Relaxed structures: Fm-3m Pb(100) on Fm-3m Au(111)

3 cells of Pb(100) on 5 of Au(111), with [001] along [1-21]; the film is strained by +1.5% and −2.4% in the plane and +0.9% along its normal. The learned potential PET-MAD placed the film on the substrate, for up to three pairs of terminations. DFT then relaxed up to 6 Å on each side of the interface, with the rest of the substrate held and the rest of the film rigid, and the same atoms of each slab alone.

The interface (Au25Pb15), relaxed in r2SCAN+rVV10:
40
Lattice="0 5.0357 0 -7.2684 -2.5178 0 0 0 35.84" pbc="T T F"
Au -7.267 -0.842 6.881
Au -4.36 -0.842 6.881
Au -5.813 1.676 6.881
Au -2.906 1.676 6.881
Au -1.452 4.194 6.881
Au -5.814 -0.004 9.309
Au -2.907 -0.004 9.309
Au -4.361 2.514 9.309
Au -1.454 2.514 9.309
Au 0 5.032 9.309
Au -5.815 -1.679 11.68
Au -4.361 0.839 11.68
Au -1.454 0.839 11.68
Au -2.907 3.357 11.68
Au 0 3.357 11.68
Au -4.351 -0.859 14.029
Au -5.814 1.66 14.031
Au -2.912 1.671 14.022
Au -0.01 1.665 14.03
Au -1.454 4.193 14.022
Au -5.838 -0.119 16.389
Au -2.926 0.067 16.419
Au -4.394 2.468 16.418
Au -1.479 2.58 16.413
Au -0.015 4.978 16.416
Pb -1.051 1.141 18.886
Pb -5.823 1.33 18.871
Pb -3.376 3.663 18.884
Pb -5.821 -1.307 21.469
Pb -3.422 1.161 21.476
Pb -0.973 3.68 21.488
Pb -5.825 1.185 23.86
Pb -0.98 1.185 23.86
Pb -3.403 3.703 23.86
Pb -5.825 -1.332 26.444
Pb -3.402 1.186 26.444
Pb -0.98 3.704 26.444
Pb -5.823 1.183 28.836
Pb -0.978 1.183 28.836
Pb -3.401 3.7 28.836

The strained slab of Fm-3m Pb(100) alone (Pb15), relaxed in r2SCAN+rVV10:
15
Lattice="0 5.0357 0 -7.2684 -2.5178 0 0 0 23.04" pbc="T T F"
Pb -5.818 1.194 6.625
Pb -0.972 1.194 6.625
Pb -3.395 3.712 6.625
Pb -5.826 -1.311 9.007
Pb -3.403 1.207 9.007
Pb -0.98 3.725 9.007
Pb -5.821 1.198 11.513
Pb -0.975 1.198 11.513
Pb -3.398 3.716 11.513
Pb -5.821 -1.319 14.097
Pb -3.398 1.198 14.097
Pb -0.975 3.716 14.097
Pb -5.819 1.195 16.489
Pb -0.973 1.195 16.489
Pb -3.396 3.713 16.489
